Relaxed crystal structures

TiTeS (P3m1), relaxed in r2SCAN+rVV10:
{"group": "P3m1", "cell": {"a": 3.586, "c": 6.309}, "sites": [["Ti", "1a", 0, 0, 0], ["S", "1b", "1/3", "2/3", 0.1936], ["Te", "1c", "2/3", "1/3", 0.7041]]}

Nb5Te2S2 (C2/m), relaxed in r2SCAN+rVV10:
{"group": "I2/m", "cell": {"a": 10.374, "b": 3.471, "c": 9.519, "beta": 92.59}, "sites": [["Nb", "2a", 0, 0, 0], ["Nb", "4i", 0.8103, 0.5, 0.1226], ["Nb", "4i", 0.1313, 0.5, 0.2014], ["Te", "4i", 0.9488, 0, 0.3141], ["S", "4i", 0.2538, 0, 0.063]]}

Ti5Te2S2 (C2/m), relaxed in r2SCAN+rVV10:
{"group": "I2/m", "cell": {"a": 10.083, "b": 3.546, "c": 9.425, "beta": 91.79}, "sites": [["Ti", "2a", 0, 0, 0], ["Ti", "4i", 0.817, 0.5, 0.1103], ["Ti", "4i", 0.1368, 0.5, 0.2028], ["Te", "4i", 0.9453, 0, 0.3029], ["S", "4i", 0.2429, 0, 0.0688]]}

Ta5Te2S2 (C2/m), relaxed in r2SCAN+rVV10:
{"group": "I2/m", "cell": {"a": 10.303, "b": 3.414, "c": 9.509, "beta": 92.76}, "sites": [["Ta", "2a", 0, 0, 0], ["Ta", "4i", 0.8099, 0.5, 0.1256], ["Ta", "4i", 0.1319, 0.5, 0.2023], ["Te", "4i", 0.9519, 0, 0.3202], ["S", "4i", 0.256, 0, 0.0602]]}

Nb4WTe2S2 (Cm), relaxed in r2SCAN+rVV10:
{"group": "Im", "cell": {"a": 10.38, "b": 3.431, "c": 9.383, "beta": 92.21}, "sites": [["Nb", "2a", 0, 0, 0], ["W", "2a", 0.8114, 0.5, 0.1177], ["Nb", "2a", 0.1949, 0.5, 0.8754], ["Nb", "2a", 0.1293, 0.5, 0.2079], ["Nb", "2a", 0.8729, 0.5, 0.7957], ["Te", "2a", 0.9494, 0, 0.3171], ["Te", "2a", 0.0548, 0, 0.6812], ["S", "2a", 0.2533, 0, 0.0614], ["S", "2a", 0.7465, 0, 0.9425]]}

Nb4WTe2S2 (C2/m), relaxed in r2SCAN+rVV10:
{"group": "I2/m", "cell": {"a": 10.176, "b": 3.443, "c": 9.607, "beta": 93.92}, "sites": [["W", "2a", 0, 0, 0], ["Nb", "4i", 0.8147, 0.5, 0.1188], ["Nb", "4i", 0.1242, 0.5, 0.2025], ["Te", "4i", 0.9483, 0, 0.3235], ["S", "4i", 0.2514, 0, 0.0639]]}

TaNb4Te3S (Cm), relaxed in r2SCAN+rVV10:
{"group": "Im", "cell": {"a": 10.425, "b": 3.568, "c": 9.842, "beta": 91.14}, "sites": [["Nb", "2a", 0, 0, 0], ["Ta", "2a", 0.8173, 0.5, 0.1363], ["Nb", "2a", 0.1914, 0.5, 0.8867], ["Nb", "2a", 0.1241, 0.5, 0.1842], ["Nb", "2a", 0.8722, 0.5, 0.7932], ["Te", "2a", 0.9465, 0, 0.3113], ["Te", "2a", 0.058, 0, 0.7041], ["Te", "2a", 0.7226, 0, 0.9437], ["S", "2a", 0.2581, 0, 0.0659]]}

Rh3TeS (R3), relaxed in r2SCAN:
{"group": "R3", "cell": {"a": 6.166, "c": 8.038}, "sites": [["Rh", "9b", 0.2826, 0.0431, 0.5], ["S", "3a", 0, 0, 0.2848], ["Te", "3a", 0, 0, 0.7662]]}

Rh3TeS (P4mm), relaxed in r2SCAN:
{"group": "P4mm", "cell": {"a": 3.877, "c": 5.72}, "sites": [["Rh", "1a", 0, 0, 0], ["Rh", "2c", 0.5, 0, 0.377], ["Te", "1b", 0.5, 0.5, 0.0444], ["S", "1a", 0, 0, 0.6014]]}

Rh2RuTeS (P4mm), relaxed in r2SCAN:
{"group": "P4mm", "cell": {"a": 3.851, "c": 5.73}, "sites": [["Ru", "1a", 0, 0, 0], ["Rh", "2c", 0.5, 0, 0.3719], ["Te", "1b", 0.5, 0.5, 0.0383], ["S", "1a", 0, 0, 0.6044]]}

TaNb4Te2S2 (Cm), relaxed in r2SCAN:
{"group": "Im", "cell": {"a": 10.412, "b": 3.477, "c": 9.52, "beta": 92.34}, "sites": [["Nb", "2a", 0, 0, 0], ["Ta", "2a", 0.8108, 0.5, 0.1217], ["Nb", "2a", 0.1896, 0.5, 0.8759], ["Nb", "2a", 0.1311, 0.5, 0.2017], ["Nb", "2a", 0.8691, 0.5, 0.7989], ["Te", "2a", 0.9476, 0, 0.3129], ["Te", "2a", 0.0518, 0, 0.6853], ["S", "2a", 0.253, 0, 0.0634], ["S", "2a", 0.7451, 0, 0.9379]]}

Rh5VTe2S2 (P4mm), relaxed in r2SCAN+rVV10:
{"group": "P4mm", "cell": {"a": 5.483, "c": 5.719}, "sites": [["V", "1a", 0, 0, 0.005], ["Rh", "1b", 0.5, 0.5, -0.0028], ["Rh", "4d", 0.2499, 0.2499, 0.3715], ["Te", "2c", 0.5, 0, 0.0331], ["S", "1a", 0, 0, 0.5942], ["S", "1b", 0.5, 0.5, 0.6007]]}
